Relaxed crystal structures

Sr3AlO4F (I4/mcm), relaxed in r2SCAN:
{"group": "I4/mcm", "cell": {"a": 6.753, "c": 11.156}, "sites": [["Sr", "4a", 0, 0, 0.25], ["Sr", "8h", 0.1679, 0.6679, 0], ["Al", "4b", 0, 0.5, 0.25], ["F", "4c", 0, 0, 0], ["O", "16l", 0.1426, 0.6426, 0.6483]]}

Sr3SiO5 (I4/mcm), relaxed in r2SCAN:
{"group": "I4/mcm", "cell": {"a": 6.866, "c": 10.811}, "sites": [["Sr", "4a", 0, 0, 0.25], ["Sr", "8h", 0.1817, 0.6817, 0], ["Si", "4b", 0, 0.5, 0.25], ["O", "4c", 0, 0, 0], ["O", "16l", 0.1332, 0.6332, 0.658]]}

Sr3AlHO4 (I4/mcm), relaxed in r2SCAN:
{"group": "I4/mcm", "cell": {"a": 6.736, "c": 11.175}, "sites": [["Sr", "4a", 0, 0, 0.25], ["Sr", "8h", 0.1681, 0.6681, 0], ["Al", "4b", 0, 0.5, 0.25], ["H", "4c", 0, 0, 0], ["O", "16l", 0.1428, 0.6428, 0.6483]]}

SrAl2S4 (I422), relaxed in r2SCAN:
{"group": "I422", "cell": {"a": 7.494, "c": 5.89}, "sites": [["Sr", "2a", 0, 0, 0], ["Al", "4c", 0, 0.5, 0], ["S", "8j", 0.1613, 0.6613, 0.25]]}

SrAl2S4 (C2/c), relaxed in r2SCAN:
{"group": "C2/c", "cell": {"a": 10.203, "b": 10.204, "c": 13.777, "beta": 96.64}, "sites": [["Sr", "8f", 0.2653, 0.0842, 0.3796], ["Al", "8f", 0.1004, 0.1916, 0.146], ["Al", "8f", 0.1426, 0.4369, 0.3414], ["S", "4e", 0, 0.065, 0.25], ["S", "4e", 0, 0.5682, 0.25], ["S", "8f", 0.215, 0.0573, 0.0592], ["S", "8f", 0.2481, 0.3211, 0.2342], ["S", "8f", 0.0593, 0.3008, 0.4482]]}
